Relaxed structures: amorphous La87Al13 oxide

A learned potential made each cell by melting and quenching, and DFT then relaxed it at 0 K.

A cell of the glass, with its volume free (Al5La35O60), relaxed in r2SCAN+rVV10:
100
Lattice="11.8848 0 0 0 11.8848 0 0 0 11.8848" pbc="T T T"
La 11.863 3.027 0.244
O 5.032 11.305 0.394
La 8.192 4.679 0.481
O 1.454 5.128 0.473
O 0.965 9.252 0.524
La 3.841 4.789 0.764
O 3.955 7.265 0.765
O 10.274 10.41 0.945
O 7.302 9.81 1.016
La 2.855 10.253 1.209
O 9.612 2.704 1.341
O 5.931 3.872 1.308
La 9.083 0.451 1.408
O 6.692 1.27 2.096
O 9.311 8.164 2.404
O 0.458 3.186 2.552
Al 7.979 9.279 2.582
O 8.27 4.488 2.884
La 1.033 5.584 2.895
La 11.454 9.637 2.882
La 5.738 11.206 2.886
O 3.38 5.304 3.032
O 4.024 9.512 2.988
O 1.553 11.004 3.024
La 4.7 7.294 3.244
O 10.583 0.593 3.436
O 8.132 10.834 3.398
La 10.181 3.155 3.527
La 6.467 3.254 3.514
O 6.775 8.514 3.628
O 0.961 7.908 3.672
La 1.216 1.29 3.959
O 10.732 5.469 3.985
La 8.294 6.481 3.983
O 6.018 5.46 4.28
O 3.288 2.235 4.481
O 4.743 11.312 4.916
La 2.525 9.74 5.023
O 8.323 2.266 5.147
O 1.603 5.149 5.192
La 3.862 4.395 5.263
O 10.894 9.731 5.258
La 9.394 11.608 5.288
O 4.222 7.97 5.497
O 11.661 2.651 5.571
La 11.607 7.015 5.705
O 1.751 0.107 5.992
O 5.643 2.664 5.977
O 8.938 6.357 6.095
La 5.97 9.637 6.065
Al 0.798 3.964 6.197
La 3.915 0.987 6.415
Al 7.132 1.856 6.443
O 7.042 0.119 6.651
La 9.466 3.996 6.736
O 1.5 8.422 6.73
O 11.58 5.053 7.001
O 2.024 3.088 7.132
O 8.089 9.53 7.063
O 4.124 10.156 7.353
O 4.169 5.066 7.505
O 10.217 11.861 7.57
La 3.403 7.358 7.695
La 11.485 9.712 7.656
La 0.422 1.33 7.874
O 7.737 2.609 7.901
O 10.775 7.544 7.969
La 8.447 7.469 8.082
O 10.707 2.955 8.406
O 6.109 7.038 8.516
O 8.68 5.175 8.635
La 6.321 4.657 8.73
La 8.159 11.118 8.738
O 1.07 11.004 8.949
O 3.609 1.174 9.188
La 2.861 4.073 9.176
O 1.698 6.001 9.221
La 11.177 5.532 9.318
La 3.467 10.663 9.402
O 9.793 9.794 9.75
La 9.14 2.357 9.91
O 3.353 8.413 9.91
O 1.231 2.403 10.054
O 6.326 9.84 10.091
O 4.686 5.251 10.408
Al 2.608 1.473 10.651
O 7.176 3.369 10.693
La 5.523 7.57 10.79
O 10.177 4.174 11.043
O 11.209 7.149 11.027
La 11.753 10.981 11.041
O 7.545 0.268 11.111
O 10.649 1.045 11.286
La 1.67 7.272 11.284
O 2.128 0.012 11.475
O 7.701 6.829 11.489
O 3.51 2.616 11.63
Al 6.558 10.728 11.575
La 9.466 8.382 11.727
La 5.775 1.894 11.87

A cell of the glass, with its volume free (Al5La35O60), relaxed in r2SCAN+rVV10:
100
Lattice="11.7448 0 0 0 11.7448 0 0 0 11.7448" pbc="T T T"
O 8.511 5.364 0.184
O 11.488 5.284 0.252
O 11.228 8.353 0.406
O 5.915 6.192 0.461
O 5.068 8.991 0.543
La 10.234 3.314 0.66
La 9.675 10.102 0.7
La 4.012 11.111 0.725
Al 7.529 6.745 0.819
O 8.226 1.846 1.066
O 1.803 10.437 1.146
O 2.743 1.711 1.189
O 3.051 6.989 1.547
La 1.865 4.804 1.552
O 10.474 0.438 1.844
La 6.728 3.557 1.887
O 5.397 1.407 1.994
O 0.222 3.108 2.209
La 10.264 6.539 2.331
Al 8.833 0.751 2.354
O 4.149 3.864 2.372
O 8.017 10.905 2.435
Al 3.855 2.13 2.473
O 7.852 7.136 2.516
La 0.924 0.734 2.617
La 1.204 8.714 2.586
La 4.969 7.946 2.655
O 9.216 4.312 2.87
O 0.71 6.284 2.936
O 4.742 10.359 2.949
O 10.487 8.789 2.985
La 6.203 0.252 3.82
O 3.297 1.343 3.947
O 8.37 1.338 3.933
O 3.038 8.203 4.107
O 1.322 10.587 4.062
La 11.14 3.777 4.285
La 8.618 9.16 4.322
O 6.396 3.548 4.515
O 1.822 4.185 4.629
La 4.404 4.738 4.56
O 5.87 6.555 4.557
O 0.044 1.533 4.904
La 7.969 5.356 4.861
O 10.455 5.989 4.857
La 3.509 10.405 4.979
La 1.597 6.458 5.164
O 6.597 10.084 5.306
La 9.608 1.114 5.945
La 2.191 2.149 5.991
O 8.216 7.479 5.999
O 9.737 10.319 5.988
O 0.526 8.208 6.293
La 0.347 10.523 6.264
O 4.2 3.351 6.383
O 9.472 3.455 6.391
O 3.754 6.268 6.412
O 5.254 0.32 6.56
O 2.362 0.031 6.69
La 5.821 7.618 6.771
O 3.992 9.189 6.941
Al 6.6 10.942 6.867
La 6.3 2.553 6.984
La 10.33 7.023 6.987
O 7.795 0.426 7.369
O 7.369 4.904 7.359
O 1.189 5.685 7.522
O 10.909 0.393 7.747
Al 8.906 4.117 7.936
La 2.264 7.911 8.024
La 3.574 4.738 8.108
O 6.635 9.711 8.13
O 1.315 10.014 8.461
La 3.741 11.027 8.543
O 2.038 2.865 8.663
O 9.975 5.296 8.732
La 9.422 10.512 8.658
O 10.087 8.351 8.892
O 5.218 3.203 8.954
O 8.156 3.023 9.119
O 5.126 6.444 9.082
La 0.531 0.99 9.479
La 0.665 4.699 9.642
La 6.687 4.865 10.009
O 3.587 9.132 9.963
O 1.422 7.149 10.071
O 2.598 0.32 10.367
O 11.375 2.779 10.515
La 6.4 9.368 10.458
O 10.983 10.944 10.543
O 5.396 11.719 10.525
La 7.282 1.315 10.598
La 10.155 6.895 10.675
O 8.161 10.872 10.681
La 3.706 2.45 10.757
La 1.099 9.519 10.751
O 2.823 4.625 10.937
La 3.799 7.028 11.143
O 6.04 3.16 11.487
O 8.19 8.061 11.554

A cell of the glass, with its volume free (Al5La35O60), relaxed in r2SCAN+rVV10:
100
Lattice="11.7889 0 0 0 11.7889 0 0 0 11.7889" pbc="T T T"
La 10.066 0.043 0.032
La 0.428 3.182 0.08
O 11.719 8.535 0.131
La 2.305 11.329 0.084
La 6.154 11.58 0.283
La 2.013 7.199 0.523
O 6.459 5.807 0.909
O 9.281 4.948 0.985
O 5.727 9.301 1.316
O 6.453 2.105 1.372
O 0.401 5.519 1.367
O 0.233 11.413 1.426
O 2.34 9.317 1.519
O 8.207 11.1 1.463
O 4.092 0.04 1.583
O 9.868 1.854 1.587
O 8.808 7.503 1.621
Al 8.003 5.93 1.694
O 3.94 4.266 1.819
O 1.574 2.426 1.998
La 0.091 9.413 2.636
La 4.404 2.103 2.724
La 5.104 6.194 2.902
La 7.643 9.242 2.868
La 7.985 1.18 2.99
O 2.827 6.686 3.032
La 11.629 1.249 3.138
La 1.88 4.444 3.122
La 3.934 9.96 3.061
La 10.472 5.51 3.168
O 7.988 5.406 3.392
O 10.428 10.984 3.696
O 11.525 3.697 3.969
O 5.543 8.316 3.977
O 11.524 7.328 4.164
O 6.995 11.201 4.243
O 3.555 0.346 4.412
O 6.16 2.131 4.389
O 1.797 9.58 4.351
O 5.366 4.888 4.646
O 3.052 3.076 4.665
O 9.135 2.025 4.882
O 8.562 8.864 4.99
La 7.365 3.936 5.213
La 2.03 7.356 5.231
Al 2.591 1.545 5.33
O 0.889 1.133 5.363
La 9.124 11.133 5.577
La 5.554 0.399 5.918
La 10.913 2.892 6.189
La 10.142 7.752 6.171
O 1.681 5.281 6.349
La 6.002 8.273 6.27
La 3.928 4.518 6.403
La 1.981 10.69 6.386
O 4.07 6.883 6.504
O 10.145 5.353 6.599
O 4.313 10.117 6.622
O 3.226 1.21 6.943
O 10.587 9.933 7.075
O 10.161 0.82 7.33
O 6.453 4.633 7.289
O 8.009 7.489 7.311
O 1.453 8.264 7.37
O 7.29 10.874 7.41
O 6.205 1.888 7.709
O 9.117 3.2 8.105
Al 10.983 11.328 8.126
La 0.295 5.683 8.244
O 0.213 3.201 8.416
O 0.916 11.301 8.373
Al 5.897 3.438 8.481
La 8.362 5.553 8.503
La 8.164 1.077 8.689
O 4.185 3.793 8.72
La 3.411 7.304 8.806
O 10.524 7.546 8.837
O 5.482 8.228 8.789
La 8.379 9.17 8.925
La 4.783 10.56 8.962
La 2.362 1.938 9.131
Al 10.45 3.225 9.249
La 0.47 9.045 9.477
O 10.115 10.821 9.597
O 10.397 4.851 9.943
O 2.911 9.395 9.947
O 6.708 3.808 9.999
O 1.303 6.825 10.015
O 3.992 0.473 10.326
O 8.143 7.225 10.335
O 6.651 10.08 10.345
O 10.147 2.182 10.578
O 2.332 3.721 10.822
O 7.85 0.933 10.913
O 1.026 1.17 10.883
O 4.065 6.568 11.106
La 4.478 4.303 11.311
La 6.088 7.865 11.287
La 10.245 6.778 11.412
La 8.153 3.11 11.773

A cell of the glass, with its volume free (Al5La35O60), relaxed in r2SCAN+rVV10:
100
Lattice="11.8652 0 0 0 11.8652 0 0 0 11.8652" pbc="T T T"
O 0.589 10.226 0.035
O 0.031 5.411 0.111
Al 6.529 6.838 0.062
O 9.995 8.915 0.119
La 0.35 7.733 0.274
O 11.119 2.639 0.566
La 1.481 3.218 0.562
La 9.679 4.671 0.63
O 5.124 5.989 0.557
O 2.558 7.456 1.082
O 6.676 8.271 1.128
O 10.345 11.494 1.125
O 8.438 2.546 1.212
O 5.964 11.228 1.248
La 3.865 0.361 1.46
La 8.186 10.293 1.641
O 5.296 2.194 1.822
La 4.296 8.758 1.955
La 4.719 4.577 2.262
O 1.194 1.327 2.439
La 10.357 1.525 2.376
O 2.394 4.263 2.411
O 9.834 6.065 2.519
La 0.729 10.709 2.483
O 0.335 8.314 2.633
O 2.979 10.423 3.045
O 8.328 0.321 3.237
La 7.132 2.424 3.221
O 4.288 6.764 3.302
O 6.755 4.857 3.42
La 1.973 6.642 3.454
O 8.317 9.12 3.831
La 6.655 7.314 3.923
O 9.399 3.404 3.984
Al 9.684 5.155 3.992
La 10.418 8.131 4.078
La 2.228 2.604 4.188
O 5.443 9.44 4.305
O 11.31 10.571 4.378
O 4.559 3.338 4.748
O 11.185 5.551 4.865
O 8.659 6.225 5.045
La 7.266 10.99 5.017
O 1.998 4.886 5.061
La 3.448 10.171 5.364
O 2.906 0.737 5.489
O 7.147 1.833 5.544
O 2.384 8.019 5.517
O 0.235 2.851 5.703
Al 0.453 4.608 5.808
La 7.049 4.53 5.86
O 5.802 6.523 6.01
La 9.63 2.044 6.147
O 10.946 8.276 6.413
La 4.896 1.834 6.468
La 3.772 5.218 6.547
O 8.877 11.397 6.539
La 11.102 10.577 6.677
O 5.353 11.232 6.726
O 8.97 3.935 7.139
La 9.931 6.248 7.18
O 3.004 3.163 7.417
O 0.458 5.439 7.352
La 1.411 1.475 7.519
La 1.396 7.846 7.638
O 10.95 1.032 7.741
O 5.735 3.847 7.665
O 1.349 10.226 7.665
La 5.883 7.81 8.018
O 7.871 6.427 8.334
O 3.644 6.718 8.294
Al 4.757 11.299 8.397
O 3.389 0.531 8.579
O 7.503 9.317 8.846
La 8.274 11.49 8.88
O 4.321 9.699 8.96
O 10.816 7.043 9.279
La 7.654 4.153 9.36
O 5.933 0.096 9.53
O 0.854 2.556 9.604
La 0.302 4.921 9.676
O 8.339 1.835 9.754
La 3.859 2.784 9.757
O 10.504 11.088 9.944
O 10.032 4.098 10.106
La 8.895 7.872 10.123
O 1.698 8.104 10.073
La 2.156 10.443 10.092
La 10.644 1.736 10.206
O 5.885 7.562 10.421
O 5.928 3.243 10.648
O 2.63 4.579 10.672
La 3.532 6.692 10.743
La 5.867 9.952 10.933
O 7.961 11.002 11.264
O 7.992 6.013 11.425
O 3.046 1.597 11.62
Al 10.713 10.487 11.57
La 6.887 1.442 11.663
O 3.686 10.225 11.863

A cell of the glass, with its volume free (Al5La35O60), relaxed in r2SCAN+rVV10:
100
Lattice="11.7629 0 0 0 11.7629 0 0 0 11.7629" pbc="T T T"
O 2.229 2.865 0.09
O 0.418 11.632 0.071
O 5.121 2.625 0.225
O 3.432 8.468 0.328
O 0.483 8.747 0.507
La 8.114 9.753 0.532
Al 11.257 10.211 0.482
La 7.419 3.43 0.576
La 5.421 7.206 0.631
O 7.764 0.542 0.768
La 10.621 6.988 0.995
La 4.553 10.51 1.231
O 1.103 5.814 1.332
O 11.289 2.268 1.61
La 3.746 4.357 1.621
O 6.343 5.207 1.569
La 1.551 1.123 1.711
O 9.764 4.967 1.772
O 10.178 10.516 1.84
O 6.148 9.05 2.018
O 8.784 7.991 2.278
O 2.348 10.319 2.321
La 9.352 0.987 2.506
La 1.975 7.847 2.498
O 3.912 6.515 2.644
O 1.991 3.344 2.805
O 7.753 2.763 3.002
La 7.907 6.054 3.029
La 11.595 4.046 3.1
O 11.503 7.7 3.319
O 4.805 11.305 3.377
La 5.849 1.575 3.826
O 4.693 3.725 3.902
La 9.854 9.4 3.92
O 8.053 11.084 4.135
O 1.538 1.042 4.183
O 10.321 2.351 4.264
La 6.143 9.601 4.489
La 2.581 10.832 4.499
O 6.475 7.148 4.609
O 11.25 10.97 4.912
La 2.72 2.916 4.998
La 4.406 6.024 4.974
O 9.203 5.811 5.081
O 2.303 7.175 5.101
La 8.552 3.442 5.313
La 11.569 6.623 5.416
O 0.605 4.259 5.491
O 4.221 1.226 5.662
O 7.018 1.74 5.814
O 4.234 9.819 5.949
La 11.511 1.408 5.993
O 10.598 8.64 6.377
Al 11.476 10.168 6.492
O 1.464 10.117 6.646
La 7.644 6.906 6.656
O 7.364 9.378 6.727
O 3.771 4.368 6.801
O 7.038 4.552 7.007
La 8.148 11.674 6.963
O 9.579 2.353 7.112
O 1.823 1.99 7.156
La 5.463 2.631 7.323
O 5.167 7.154 7.393
La 2.613 8.107 7.412
O 10.64 11.343 7.519
La 3.5 11.577 7.484
O 0.366 6.559 7.583
La 1.49 4.581 7.771
O 5.771 0.056 8.144
O 8.83 6.448 8.657
La 5.893 9.271 8.687
Al 1.809 1.823 8.921
La 8.699 3.798 8.883
O 2.843 6.115 8.872
O 3.684 9.713 8.894
La 5.007 5.478 9.055
La 10.797 7.864 9.133
O 8.391 0.099 9.22
O 1.46 0.156 9.18
O 6.656 2.82 9.297
O 3.513 2.188 9.37
O 0.549 2.954 9.358
O 1.212 8.488 9.437
La 10.586 0.447 9.794
O 6.333 7.267 10.012
Al 7.975 6.644 10.203
La 6.537 0.703 10.387
O 11.45 5.997 10.555
O 9.642 2.66 10.708
O 7.722 5.017 10.715
La 2.103 10.247 10.661
O 10.225 10.106 10.812
La 1.994 6.755 10.969
O 6.181 10.161 10.985
Al 3.641 2.077 11.154
O 8.914 7.731 11.155
O 4.077 5.649 11.305
La 11.596 3.731 11.434
O 3.5 0.383 11.647
